Relaxed structures: LiGeF3

In LiGeF3, every Ge atom was replaced by Sn or Pb. Each began in the structure of LiGeF3, and the atoms and the lattice relaxed within its symmetry.

LiGeF3 (R3m), relaxed in r2SCAN (VASP) (doubtful: two programs disagree under PBEsol):
{"group": "R3m", "cell": {"a": 5.615, "c": 7.183}, "sites": [["F", "9b", 0.1814, 0.3629, 0.9001], ["Ge", "3a", 0, 0, 0.4013], ["Li", "3a", 0, 0, 0.0047]]}

LiGeF3 (R3m), relaxed in PBEsol (VASP) (doubtful: two programs disagree under PBEsol):
{"group": "R3m", "cell": {"a": 5.617, "c": 7.298}, "sites": [["F", "9b", 0.1807, 0.3614, 0.9004], ["Ge", "3a", 0, 0, 0.3998], ["Li", "3a", 0, 0, 0.0053]]}

LiGeF3 (R3m), relaxed in LDA (GPAW):
{"group": "R3m", "cell": {"a": 5.499, "c": 6.979}, "sites": [["F", "9b", 0.1808, 0.3617, 0.8969], ["Ge", "3a", 0, 0, 0.4077], ["Li", "3a", 0, 0, 0.008]]}

LiGeF3 (R3m), relaxed in MS1 (VASP):
{"group": "R3m", "cell": {"a": 5.679, "c": 7.555}, "sites": [["F", "9b", 0.18, 0.3599, 0.9057], ["Ge", "3a", 0, 0, 0.3924], ["Li", "3a", 0, 0, 0.9969]]}

LiSnF3 (R3m), relaxed in r2SCAN (VASP) (doubtful: two programs disagree under PBEsol):
{"group": "R3m", "cell": {"a": 5.666, "c": 7.064}, "sites": [["F", "9b", 0.1769, 0.3538, 0.8884], ["Li", "3a", 0, 0, 0.0061], ["Sn", "3a", 0, 0, 0.435]]}

LiSnF3 (R3m), relaxed in PBEsol (VASP) (doubtful: two programs disagree under PBEsol):
{"group": "R3m", "cell": {"a": 5.634, "c": 7.087}, "sites": [["F", "9b", 0.1763, 0.3525, 0.8873], ["Li", "3a", 0, 0, 0.0081], ["Sn", "3a", 0, 0, 0.4364]]}

LiSnF3 (R3m), relaxed in LDA (GPAW):
{"group": "R3m", "cell": {"a": 5.531, "c": 6.889}, "sites": [["F", "9b", 0.177, 0.354, 0.8854], ["Li", "3a", 0, 0, 0.0093], ["Sn", "3a", 0, 0, 0.4407]]}

LiSnF3 (R3m), relaxed in MS1 (VASP):
{"group": "R3m", "cell": {"a": 5.717, "c": 7.25}, "sites": [["F", "9b", 0.1762, 0.3524, 0.8927], ["Li", "3a", 0, 0, 0.9997], ["Sn", "3a", 0, 0, 0.4287]]}

LiPbF3 (R3m), unstable to distortion according to a learned potential, relaxed in PBEsol (VASP):
{"group": "R3m", "cell": {"a": 5.5, "c": 6.915}, "sites": [["F", "9b", 0.1715, 0.343, 0.8723], ["Li", "3a", 0, 0, 0.0172], ["Pb", "3a", 0, 0, 0.4723]]}

LiPbF3 (R3m), unstable to distortion according to a learned potential, relaxed in LDA (GPAW):
{"group": "R3m", "cell": {"a": 5.409, "c": 6.771}, "sites": [["F", "9b", 0.1716, 0.3432, 0.8707], ["Li", "3a", 0, 0, 0.0176], ["Pb", "3a", 0, 0, 0.4765]]}

LiPbF3 (R3m), unstable to distortion according to a learned potential, relaxed in MS1 (VASP):
{"group": "R3m", "cell": {"a": 5.563, "c": 7.017}, "sites": [["F", "9b", 0.1713, 0.3426, 0.8751], ["Li", "3a", 0, 0, 0.0148], ["Pb", "3a", 0, 0, 0.4663]]}

LiSnF3 (R3m), held on the lattice of LiGeF3, relaxed in r2SCAN (VASP) (doubtful: two programs disagree under PBEsol):
{"group": "R3m", "cell": {"a": 5.61, "c": 7.196}, "sites": [["F", "9b", 0.1761, 0.3522, 0.889], ["Li", "3a", 0, 0, 0.0064], ["Sn", "3a", 0, 0, 0.4329]]}

LiSnF3 (R3m), held on the lattice of LiGeF3, relaxed in PBEsol (VASP) (doubtful: two programs disagree under PBEsol):
{"group": "R3m", "cell": {"a": 5.617, "c": 7.298}, "sites": [["F", "9b", 0.1756, 0.3513, 0.8889], ["Li", "3a", 0, 0, 0.009], ["Sn", "3a", 0, 0, 0.4306]]}

LiSnF3 (R3m), held on the lattice of LiGeF3, relaxed in LDA (GPAW):
{"group": "R3m", "cell": {"a": 5.499, "c": 6.977}, "sites": [["F", "9b", 0.1765, 0.353, 0.8856], ["Li", "3a", 0, 0, 0.0106], ["Sn", "3a", 0, 0, 0.4389]]}

LiSnF3 (R3m), held on the lattice of LiGeF3, relaxed in MS1 (VASP):
{"group": "R3m", "cell": {"a": 5.675, "c": 7.547}, "sites": [["F", "9b", 0.1748, 0.3496, 0.8942], ["Li", "3a", 0, 0, 0.0029], ["Sn", "3a", 0, 0, 0.4207]]}
